Relaxed point defects in Ca6Nb21C26 (Fm-3m)

Each is one defect in a periodic cell, named by the atoms that it adds and removes. Nearby atoms may have rearranged, and its site needn't be the most stable one. Unless it was free, the lattice is the bulk crystal's, which may come from another functional.

One interstitial H atom (C26Ca6HNb21), relaxed in r2SCAN with the lattice free:
54
Lattice="6.8395 0 -6.8395 -6.8395 -6.8395 0 0 6.8395 -6.8395" pbc="T T T"
Ca 0.018 0.015 -11.433
Nb 2.321 2.319 -11.398
Nb 4.554 4.552 -11.398
Nb 4.554 2.319 -9.165
Nb 2.321 4.552 -9.165
C -2.259 -2.261 -9.138
Nb 0.018 -2.246 -9.124
Nb -2.244 0.015 -9.124
C 0.018 0.015 -9.078
Nb 2.28 0.015 -9.124
Nb 0.018 2.277 -9.124
C 2.294 2.292 -9.138
Ca 0.018 -4.555 -6.862
C -2.367 -4.439 -6.862
C -4.437 -2.369 -6.862
Nb -2.244 -2.246 -6.862
C 0.018 -2.2 -6.862
Nb 2.28 -2.246 -6.862
Ca -4.553 0.015 -6.862
C -2.198 0.015 -6.862
Nb 0.018 0.015 -6.862
C 2.234 0.015 -6.862
Ca 4.589 0.015 -6.862
C 0.018 2.231 -6.862
Nb -2.244 2.277 -6.862
Nb 2.28 2.277 -6.862
Ca 0.018 4.586 -6.862
Nb -2.285 -4.521 -4.559
Nb -4.519 -2.288 -4.559
C -2.259 -2.261 -4.586
C 2.294 -2.261 -4.586
Nb 0.018 -2.246 -4.6
Nb -2.244 0.015 -4.6
C 0.018 0.015 -4.646
Nb 2.28 0.015 -4.6
C -2.259 2.292 -4.586
Nb 0.018 2.277 -4.6
C 2.294 2.292 -4.586
C -2.367 -6.824 -4.477
C 0.018 -4.439 -4.477
C -6.822 -2.369 -4.477
C -4.437 0.015 -4.477
C -4.437 -6.824 -2.407
C -6.822 -4.439 -2.407
C 0.018 -2.369 -2.407
C -2.367 0.015 -2.407
Nb -4.519 -4.521 -2.326
C -2.259 -4.548 -2.299
C -4.545 -2.261 -2.299
Nb -2.285 -2.288 -2.326
Ca 0.018 0.015 -2.291
H -6.822 -6.824 -0.022
C -4.437 -4.439 -0.022
C -2.367 -2.369 -0.022
